Relaxed crystal structures

Li2Ge3SiTe5 (P3m1), relaxed in r2SCAN+rVV10:
{"group": "P3m1", "cell": {"a": 4.262, "c": 17.394}, "sites": [["Te", "1a", 0, 0, 0], ["Si", "1b", "1/3", "2/3", 0.0955], ["Te", "1c", "2/3", "1/3", 0.186], ["Ge", "1a", 0, 0, 0.2844], ["Te", "1b", "1/3", "2/3", 0.3819], ["Ge", "1c", "2/3", "1/3", 0.4789], ["Te", "1a", 0, 0, 0.5771], ["Ge", "1b", "1/3", "2/3", 0.6732], ["Te", "1c", "2/3", "1/3", 0.7734], ["Li", "1a", 0, 0, 0.8373], ["Li", "1c", "2/3", "1/3", 0.9342]]}

Li2Ge4Te5 (P-3m1), relaxed in r2SCAN+rVV10:
{"group": "P-3m1", "cell": {"a": 4.286, "c": 17.465}, "sites": [["Li", "2d", "1/3", "2/3", 0.451], ["Ge", "2c", 0, 0, 0.2888], ["Ge", "2d", "1/3", "2/3", 0.9037], ["Te", "1a", 0, 0, 0], ["Te", "2d", "1/3", "2/3", 0.1933], ["Te", "2d", "1/3", "2/3", 0.6121]]}

Ge6SiAs4 (Cm), relaxed in r2SCAN+rVV10:
{"group": "Cm", "cell": {"a": 6.733, "b": 11.698, "c": 6.725, "beta": 108.88}, "sites": [["Ge", "4b", 0, 0.3334, 0], ["Si", "2a", 0.4882, 0, 0.5193], ["Ge", "4b", 0.5101, 0.3362, 0.5197], ["Ge", "4b", 0.1253, 0.3377, 0.3877], ["As", "2a", 0.1197, 0, 0.353], ["As", "2a", 0.6619, 0, 0.8881], ["As", "4b", 0.1164, 0.1483, 0.9031]]}

Ag11Sb5Si6Te22 (C2), relaxed in r2SCAN+rVV10:
{"group": "C2", "cell": {"a": 7.172, "b": 46.316, "c": 7.771, "beta": 105.87}, "sites": [["Si", "4c", 0.0437, 0, 0.1546], ["Si", "4c", 0.0433, 0.6361, 0.154], ["Si", "4c", 0.0447, 0.2722, 0.1544], ["Ag", "2a", 0, 0.5459, 0], ["Ag", "2a", 0, 0.1846, 0], ["Ag", "2a", 0, 0.8125, 0], ["Sb", "2a", 0, 0.0903, 0], ["Sb", "2a", 0, 0.7258, 0], ["Sb", "2a", 0, 0.3607, 0], ["Sb", "2a", 0, 0.909, 0], ["Sb", "2a", 0, 0.4572, 0], ["Ag", "2b", 0, 0.0486, 0.5], ["Ag", "2b", 0, 0.5968, 0.5], ["Ag", "2b", 0, 0.6831, 0.5], ["Ag", "2b", 0, 0.2295, 0.5], ["Ag", "2b", 0, 0.324, 0.5], ["Ag", "2b", 0, 0.8723, 0.5], ["Ag", "2b", 0, 0.3888, 0.5], ["Ag", "2b", 0, 0.9484, 0.5], ["Te", "4c", 0.7421, 0.0011, 0.2583], ["Te", "4c", 0.739, 0.5451, 0.2638], ["Te", "4c", 0.7318, 0.09, 0.249], ["Te", "4c", 0.7369, 0.6368, 0.2535], ["Te", "4c", 0.7408, 0.1809, 0.2636], ["Te", "4c", 0.7364, 0.7263, 0.2516], ["Te", "4c", 0.743, 0.2715, 0.2604], ["Te", "4c", 0.7443, 0.8167, 0.2646], ["Te", "4c", 0.7129, 0.3617, 0.2309], ["Te", "4c", 0.7287, 0.9087, 0.2495], ["Te", "4c", 0.7517, 0.4562, 0.2678]]}

Li11Si6As5Te22 (C2), relaxed in r2SCAN+rVV10:
{"group": "C2", "cell": {"a": 7.088, "b": 44.981, "c": 7.676, "beta": 107.45}, "sites": [["Si", "4c", 0.0472, 0, 0.1568], ["Si", "4c", 0.0483, 0.6365, 0.1567], ["Si", "4c", 0.0481, 0.2734, 0.1571], ["Li", "2a", 0, 0.5464, 0], ["Li", "2a", 0, 0.1832, 0], ["Li", "2a", 0, 0.8176, 0], ["As", "2a", 0, 0.0892, 0], ["As", "2a", 0, 0.7256, 0], ["As", "2a", 0, 0.3627, 0], ["As", "2a", 0, 0.9081, 0], ["As", "2a", 0, 0.4531, 0], ["Li", "2b", 0, 0.0476, 0.5], ["Li", "2b", 0, 0.5932, 0.5], ["Li", "2b", 0, 0.6843, 0.5], ["Li", "2b", 0, 0.2295, 0.5], ["Li", "2b", 0, 0.3195, 0.5], ["Li", "2b", 0, 0.8642, 0.5], ["Li", "2b", 0, 0.4012, 0.5], ["Li", "2b", 0, 0.954, 0.5], ["Te", "4c", 0.7487, 0.9995, 0.2642], ["Te", "4c", 0.7418, 0.5476, 0.2433], ["Te", "4c", 0.7536, 0.0906, 0.2427], ["Te", "4c", 0.7479, 0.6356, 0.2629], ["Te", "4c", 0.7413, 0.1842, 0.2437], ["Te", "4c", 0.7532, 0.7273, 0.2422], ["Te", "4c", 0.7481, 0.2719, 0.2636], ["Te", "4c", 0.7457, 0.8207, 0.2466], ["Te", "4c", 0.7372, 0.3659, 0.2293], ["Te", "4c", 0.7406, 0.9101, 0.2273], ["Te", "4c", 0.7624, 0.4546, 0.2518]]}

Na11Si6As5Te22 (C2), relaxed in r2SCAN+rVV10:
{"group": "C2", "cell": {"a": 7.27, "b": 46.089, "c": 8.208, "beta": 106.95}, "sites": [["Si", "4c", 0.0439, 0, 0.1467], ["Si", "4c", 0.0452, 0.6366, 0.1466], ["Si", "4c", 0.0457, 0.274, 0.1473], ["Na", "2a", 0, 0.5465, 0], ["Na", "2a", 0, 0.1829, 0], ["Na", "2a", 0, 0.8167, 0], ["As", "2a", 0, 0.0901, 0], ["As", "2a", 0, 0.7269, 0], ["As", "2a", 0, 0.3641, 0], ["As", "2a", 0, 0.9076, 0], ["As", "2a", 0, 0.4531, 0], ["Na", "2b", 0, 0.0464, 0.5], ["Na", "2b", 0, 0.5882, 0.5], ["Na", "2b", 0, 0.6835, 0.5], ["Na", "2b", 0, 0.2245, 0.5], ["Na", "2b", 0, 0.3197, 0.5], ["Na", "2b", 0, 0.8635, 0.5], ["Na", "2b", 0, 0.4089, 0.5], ["Na", "2b", 0, 0.952, 0.5], ["Te", "4c", 0.7504, 0.9977, 0.2464], ["Te", "4c", 0.723, 0.5475, 0.2273], ["Te", "4c", 0.7684, 0.0945, 0.2385], ["Te", "4c", 0.751, 0.6335, 0.2463], ["Te", "4c", 0.7207, 0.1844, 0.2262], ["Te", "4c", 0.7664, 0.7314, 0.2364], ["Te", "4c", 0.7534, 0.2699, 0.2492], ["Te", "4c", 0.7269, 0.8213, 0.2325], ["Te", "4c", 0.7383, 0.3685, 0.2136], ["Te", "4c", 0.7344, 0.9099, 0.205], ["Te", "4c", 0.7602, 0.4564, 0.233]]}

Li11Si6As5Te22 (C2), relaxed in r2SCAN+rVV10:
{"group": "C2", "cell": {"a": 7.027, "b": 46.201, "c": 7.7, "beta": 107.89}, "sites": [["Si", "4c", 0.0493, 0, 0.1569], ["Si", "4c", 0.0505, 0.1822, 0.1569], ["Si", "4c", 0.0479, 0.3631, 0.1565], ["As", "2a", 0, 0.5378, 0], ["As", "2a", 0, 0.7195, 0], ["As", "2a", 0, 0.9076, 0], ["Li", "2a", 0, 0.0935, 0], ["Li", "2a", 0, 0.6326, 0], ["Li", "2a", 0, 0.2753, 0], ["Li", "2a", 0, 0.8153, 0], ["Li", "2a", 0, 0.4517, 0], ["As", "2b", 0, 0.1257, 0.5], ["As", "2b", 0, 0.3082, 0.5], ["Li", "2b", 0, 0.0489, 0.5], ["Li", "2b", 0, 0.5828, 0.5], ["Li", "2b", 0, 0.2315, 0.5], ["Li", "2b", 0, 0.7638, 0.5], ["Li", "2b", 0, 0.406, 0.5], ["Li", "2b", 0, 0.9391, 0.5], ["Te", "4c", 0.7308, 0.0008, 0.2475], ["Te", "4c", 0.7492, 0.5457, 0.2317], ["Te", "4c", 0.7426, 0.0911, 0.2713], ["Te", "4c", 0.7462, 0.6372, 0.2629], ["Te", "4c", 0.7329, 0.1828, 0.2509], ["Te", "4c", 0.7483, 0.7282, 0.2296], ["Te", "4c", 0.7419, 0.2735, 0.2708], ["Te", "4c", 0.7486, 0.8188, 0.2645], ["Te", "4c", 0.735, 0.3663, 0.253], ["Te", "4c", 0.7416, 0.9097, 0.2286], ["Te", "4c", 0.734, 0.4543, 0.2658]]}

Li11Si6As5Te22 (C2), relaxed in r2SCAN+rVV10:
{"group": "C2", "cell": {"a": 7.13, "b": 45.484, "c": 7.68, "beta": 86.62}, "sites": [["Si", "4c", -0.0159, 0, 0.1502], ["Si", "4c", -0.0146, 0.6361, 0.1499], ["Si", "4c", -0.0131, 0.2733, 0.1506], ["Li", "2a", 0, 0.5456, 0], ["Li", "2a", 0, 0.1826, 0], ["Li", "2a", 0, 0.8167, 0], ["As", "2a", 0, 0.0941, 0], ["As", "2a", 0, 0.7303, 0], ["As", "2a", 0, 0.3662, 0], ["As", "2a", 0, 0.9094, 0], ["As", "2a", 0, 0.4559, 0], ["Li", "4c", 0.7022, 0.5476, 0.5766], ["Li", "4c", 0.7045, 0.1847, 0.5761], ["Li", "4c", 0.7055, 0.8209, 0.5943], ["Li", "4c", 0.723, 0.9072, 0.5598], ["Te", "4c", 0.6481, 0.9983, 0.2565], ["Te", "4c", 0.6512, 0.5466, 0.2291], ["Te", "4c", 0.6604, 0.0913, 0.2288], ["Te", "4c", 0.6433, 0.6341, 0.2474], ["Te", "4c", 0.6465, 0.1832, 0.2298], ["Te", "4c", 0.6595, 0.7279, 0.2263], ["Te", "4c", 0.645, 0.2702, 0.2494], ["Te", "4c", 0.6567, 0.8194, 0.2385], ["Te", "4c", 0.6472, 0.3666, 0.2173], ["Te", "4c", 0.6457, 0.9103, 0.2063], ["Te", "4c", 0.6621, 0.4546, 0.2335]]}

Li11Si6As5Te22 (C2), relaxed in r2SCAN+rVV10:
{"group": "C2", "cell": {"a": 7.173, "b": 45.693, "c": 7.591, "beta": 107.28}, "sites": [["Si", "4c", 0.06, 0, 0.1593], ["Si", "4c", 0.0595, 0.637, 0.1596], ["Si", "4c", 0.0616, 0.2745, 0.1581], ["Li", "2a", 0, 0.5534, 0], ["Li", "2a", 0, 0.191, 0], ["Li", "2a", 0, 0.8119, 0], ["Li", "2a", 0, 0.0871, 0], ["Li", "2a", 0, 0.725, 0], ["As", "2a", 0, 0.3644, 0], ["Li", "2a", 0, 0.9128, 0], ["Li", "2a", 0, 0.4511, 0], ["Li", "2b", 0, 0.042, 0.5], ["As", "2b", 0, 0.5917, 0.5], ["Li", "2b", 0, 0.6799, 0.5], ["As", "2b", 0, 0.2274, 0.5], ["Li", "2b", 0, 0.3215, 0.5], ["Li", "2b", 0, 0.8691, 0.5], ["As", "2b", 0, 0.399, 0.5], ["As", "2b", 0, 0.9536, 0.5], ["Te", "4c", 0.7661, 0.9962, 0.2775], ["Te", "4c", 0.751, 0.5466, 0.2355], ["Te", "4c", 0.7512, 0.0914, 0.2651], ["Te", "4c", 0.7648, 0.6339, 0.2765], ["Te", "4c", 0.749, 0.1838, 0.2332], ["Te", "4c", 0.7526, 0.7288, 0.2659], ["Te", "4c", 0.7712, 0.2712, 0.2816], ["Te", "4c", 0.7624, 0.8205, 0.2306], ["Te", "4c", 0.7608, 0.3637, 0.2511], ["Te", "4c", 0.7389, 0.9063, 0.2504], ["Te", "4c", 0.7497, 0.4541, 0.26]]}

Li11Si6As5Te22 (P1), relaxed in r2SCAN+rVV10:
{"group": "P1", "cell": {"a": 7.149, "b": 7.702, "c": 22.801, "alpha": 87.09, "beta": 81.37, "gamma": 72.02}, "sites": [["Li", "1a", 0, 0, 0], ["Li", "1a", 0.0315, 0.4832, 0.8881], ["Li", "1a", 0.0938, 0.501, 0.7294], ["Li", "1a", 0.2148, 0.5134, 0.5491], ["Li", "1a", 0.2539, 0.9971, 0.4569], ["Li", "1a", 0.3701, 0.5088, 0.1803], ["Li", "1a", 0.5518, 0.4764, 0.8335], ["Li", "1a", 0.618, 0.0038, 0.7256], ["Li", "1a", 0.7457, 0.5031, 0.4578], ["Li", "1a", 0.8438, 0.5143, 0.2771], ["Li", "1a", 0.9079, 0.9786, 0.1904], ["Si", "1a", 0.1052, 0.1628, 0.6368], ["Si", "1a", 0.203, 0.8488, 0.6362], ["Si", "1a", 0.3744, 0.1611, 0.0911], ["Si", "1a", 0.4638, 0.8471, 0.0938], ["Si", "1a", 0.7432, 0.1615, 0.3632], ["Si", "1a", 0.8416, 0.8481, 0.365], ["As", "1a", 0.0812, 0.9737, 0.8103], ["As", "1a", 0.3451, 0.0072, 0.2696], ["As", "1a", 0.5072, 0.0021, 0.9062], ["As", "1a", 0.5268, 0.48, 0.9937], ["As", "1a", 0.7086, 0.0107, 0.5413], ["Te", "1a", 0.0375, 0.2706, 0.3627], ["Te", "1a", 0.1045, 0.7489, 0.2778], ["Te", "1a", 0.1343, 0.246, 0.1863], ["Te", "1a", 0.1672, 0.7461, 0.0931], ["Te", "1a", 0.2216, 0.2604, 0.9984], ["Te", "1a", 0.2831, 0.7703, 0.906], ["Te", "1a", 0.3404, 0.2263, 0.8206], ["Te", "1a", 0.3551, 0.7511, 0.7316], ["Te", "1a", 0.403, 0.2687, 0.635], ["Te", "1a", 0.4623, 0.757, 0.5478], ["Te", "1a", 0.501, 0.2484, 0.4578], ["Te", "1a", 0.5436, 0.7447, 0.3625], ["Te", "1a", 0.5879, 0.2427, 0.2696], ["Te", "1a", 0.6194, 0.7668, 0.1884], ["Te", "1a", 0.6687, 0.2761, 0.0901], ["Te", "1a", 0.7291, 0.7255, 0.0072], ["Te", "1a", 0.7844, 0.2608, 0.9135], ["Te", "1a", 0.8184, 0.7735, 0.8222], ["Te", "1a", 0.865, 0.2467, 0.7307], ["Te", "1a", 0.9075, 0.743, 0.6333], ["Te", "1a", 0.953, 0.2419, 0.5427], ["Te", "1a", 0.9832, 0.762, 0.461]]}
